Relaxed structures: Ge/Si0.5Ge0.5 on Si0.3125Ge0.6875(001)

Each layer is strained to the substrate's lattice, and an alloy is one quasirandom cell.

Bulk Si0.5Ge0.5, strained in its (001) plane (Si0.5Ge0.5), relaxed in r2SCAN+rVV10:
{"group": "P2", "cell": {"a": 7.894, "b": 10.996, "c": 7.894, "beta": 90.0}, "sites": [["Ge", "1a", 0, 0.4372, 0], ["Ge", "1a", 0, 0.9322, 0], ["Ge", "1c", 0.5, 0.4426, 0], ["Ge", "1c", 0.5, 0.9376, 0], ["Ge", "2e", 0.0039, 0.5644, 0.7461], ["Ge", "2e", 0.004, 0.0604, 0.2538], ["Ge", "2e", 0.252, 0.3152, 0.4961], ["Ge", "2e", 0.2523, 0.3098, 0.0039], ["Ge", "2e", 0.2538, 0.1851, 0.7479], ["Ge", "2e", 0.2538, 0.6899, 0.2519], ["Si", "1b", 0, 0.4375, 0.5], ["Si", "1b", 0, 0.9328, 0.5], ["Si", "1d", 0.5, 0.4424, 0.5], ["Si", "1d", 0.5, 0.9377, 0.5], ["Si", "2e", 0.2518, 0.8149, 0.5036], ["Si", "2e", 0.2521, 0.81, 0.9965], ["Si", "2e", 0.2539, 0.1852, 0.2522], ["Si", "2e", 0.2539, 0.6899, 0.7481], ["Si", "2e", 0.4964, 0.0606, 0.2538], ["Si", "2e", 0.4965, 0.5646, 0.7462]]}

A superlattice of the two layers (70 Ge and 26 Si atoms), relaxed in r2SCAN:
96
Lattice="7.8941 0 0 0 7.8941 0 0 0 33.6021" pbc="T T T"
Ge 0 0 0.708
Ge 3.947 0 0.665
Ge 0 3.947 0.719
Ge 3.947 3.947 0.675
Ge 1.984 0.006 2.119
Ge 1.984 3.941 2.127
Ge 5.91 3.954 2.127
Ge 5.91 7.888 2.119
Ge 5.914 1.972 3.546
Ge 1.98 5.922 3.546
Ge 1.98 1.972 3.557
Ge 5.914 5.922 3.557
Ge 3.95 1.973 4.987
Ge 7.892 1.973 4.975
Ge 0.003 5.921 4.975
Ge 3.944 5.922 4.987
Ge 0 0 6.407
Ge 3.947 0 6.414
Ge 0 3.947 6.406
Ge 3.947 3.947 6.414
Ge 1.972 0.001 7.839
Ge 5.922 -0.001 7.839
Ge 1.972 3.947 7.841
Ge 5.922 3.948 7.841
Ge 1.973 1.972 9.269
Ge 5.921 1.972 9.269
Ge 1.973 5.922 9.269
Ge 5.921 5.922 9.269
Ge 0.001 1.971 10.698
Ge 3.947 1.971 10.699
Ge -0.001 5.923 10.698
Ge 3.948 5.923 10.699
Ge 0 0 12.132
Ge 3.947 0 12.135
Ge 0 3.947 12.121
Ge 3.947 3.947 12.124
Ge 1.971 3.949 13.549
Ge 5.923 3.945 13.549
Ge 5.923 0.003 13.565
Ge 1.971 7.891 13.565
Ge 1.97 1.981 14.98
Ge 5.924 1.981 14.991
Ge 1.971 5.913 14.991
Ge 5.924 5.913 14.98
Ge 0.006 1.999 16.423
Ge 3.941 1.999 16.41
Ge 3.953 5.895 16.41
Ge 7.888 5.895 16.423
Ge 0 0 17.838
Ge 3.947 0 17.819
Si 0 3.947 17.82
Si 3.947 3.947 17.804
Si 5.913 3.924 19.134
Si 1.981 3.97 19.134
Si 5.912 0.023 19.197
Si 1.982 7.871 19.197
Ge 1.999 1.99 20.519
Si 5.895 1.99 20.509
Si 1.999 5.904 20.509
Ge 5.896 5.904 20.519
Si 3.977 2.005 21.887
Ge 7.861 2.006 21.899
Ge 0.033 5.889 21.899
Si 3.917 5.889 21.886
Ge 3.947 0 23.233
Si 3.947 3.947 23.234
Ge 0 0 23.298
Si 0 3.947 23.294
Ge 1.99 3.915 24.637
Ge 5.904 3.979 24.637
Ge 1.992 0.031 24.699
Ge 5.902 7.863 24.699
Si 2.005 1.993 26.07
Ge 5.89 1.992 26.07
Ge 2.004 5.902 26.07
Si 5.889 5.901 26.07
Ge 0.032 2.007 27.444
Si 3.919 2.007 27.441
Si 3.975 5.888 27.441
Ge 7.862 5.887 27.444
Ge 0 0 28.849
Ge 3.947 0 28.786
Si 3.947 3.947 28.797
Si 0 3.947 28.854
Si 5.901 0.03 30.187
Si 5.904 3.916 30.15
Si 1.99 3.978 30.15
Si 1.993 7.864 30.187
Ge 2.007 1.981 31.512
Si 5.886 1.981 31.522
Si 2.008 5.913 31.522
Ge 5.887 5.913 31.512
Si 3.97 1.979 32.899
Ge 7.868 1.979 32.888
Ge 0.026 5.915 32.888
Si 3.925 5.915 32.899
